Orthorhombic Fr3RbCuAg3 from first principles

Fr3RbCuAg3 was modelled from Fr3RbAu4 (Pmmm; itself a constructed crystal) by replacing Au by Ag, then replacing 25% of the Ag by Cu in an ordered pattern.

The DFT code relaxed the cell in r2SCAN, with the DFT code's soft PAW datasets, plane waves to 500 eV, Gaussian smearing of 0.1 eV. A copy was also relaxed with the hybrid HSE06, PBEsol and the machine-learned potential PET-MAD-S 1.6.

Computing times, on virtual CPUs of a shared AMD EPYC server
Method | k-points | One run
r2SCAN | 5×5×5 | 2.3 min on 4 CPUs
PBEsol | 5×5×5 | 3.2 min on 2 CPUs
HSE06 | 5×5×5 | 2.8 min on 16 CPUs
PET-MAD-S 1.6 | n/a | under 1 s on 1 CPU
One run is the wall time to compute the 16-atom cell from scratch, at fixed geometry with those k-points, plus any analysis of its bands, orbitals and charges, which differs between methods.

data_Fr3RbCuAg3
_symmetry_space_group_name_H-M 'Fmmm'
_symmetry_Int_Tables_number 69
_cell_length_a 8.821
_cell_length_b 12.476
_cell_length_c 24.97
_cell_angle_alpha 90
_cell_angle_beta 90
_cell_angle_gamma 90
loop_
_atom_site_label
_atom_site_fract_x
_atom_site_fract_y
_atom_site_fract_z
Rb1 0.25 0 0.25
Ag1 0 0.246 0
Ag2 0 0.25 0.25
Cu1 0 0 0.3684
Ag3 0 0 0.1302
Fr1 0.2557 0 0
Fr2 0.25 0.25 0.1261

At 0 K, PBEsol finds a vibration that is very soft or unstable. In r2SCAN it is unstable against its elements.

Formation energy (eV/atom): r2SCAN gives 0.266, HSE06 gives 0.233, PBEsol gives 0.353, PET-MAD-S 1.6 gives 0.284
Volume per atom (Å³): r2SCAN gives 42.94, HSE06 gives 46.62, PBEsol gives 39.10, PET-MAD-S 1.6 gives 43.10
Bulk modulus (GPa): PBEsol gives 10
Shear modulus (GPa): PBEsol gives 6
Debye temperature from elasticity (K): PBEsol gives 97

It has no band gap in r2SCAN. It has none in HSE06 either.